Crystal record: Y3InPN3 (P4/mmm)

Y3InPN3 was derived from Y3InN4 (Pm-3m; itself a randomly generated crystal) by replacing 25% of the N by P in an ordered pattern.

Structure relaxed by r2SCAN in the program VASP. Relaxed separately: PBEsol (GPAW) and the machine-learned potential SevenNet-0.

Computing times, on virtual CPUs of a shared Intel Xeon server
Method | k-points | One run
r2SCAN (VASP) | 7×7×7 | not given
r2SCAN (GPAW) | 7×7×7 | 6.3 min on 8 CPUs
PBEsol (GPAW) | 7×7×7 | 5.8 min on 2 CPUs
SCAN (VASP) | 7×7×7 | not given
HSEsol (VASP) | 4×4×4 | not given
SevenNet-0 | n/a | under 1 s on 1 CPU
One run is the wall time to compute the 8-atom cell from scratch, at fixed geometry with those k-points, plus any analysis of its bands, orbitals and charges, which differs between methods.

A machine-learned potential finds that this structure, once disturbed, distorts and gains at least 159 meV per atom. The formation energy's elemental references include orthorhombic P.

Property | r2SCAN | PBEsol | SevenNet-0
Formation energy (eV/atom) | −1.186 | −1.038 | −0.977
Volume per atom (Å³) | 16.53 | 16.08 | 16.82
Bulk modulus (GPa) | n/a | n/a | 114

It has no band gap in r2SCAN.

At 0 K, SevenNet-0 finds it unstable, with imaginary vibration at the zone centre (down to 162i cm⁻¹).

The crystal is tetragonal (P4/mmm). Its primitive cell in POSCAR format:
Y3InPN3
1.0
4.9153 0 0
0 5.1862 0
0 0 5.1862
P N Y In
1 3 3 1
Direct
0 0.5 0.5
0.5 0.5 0
0 0 0
0.5 0 0.5
0.5 0 0
0 0.5 0
0 0 0.5
0.5 0.5 0.5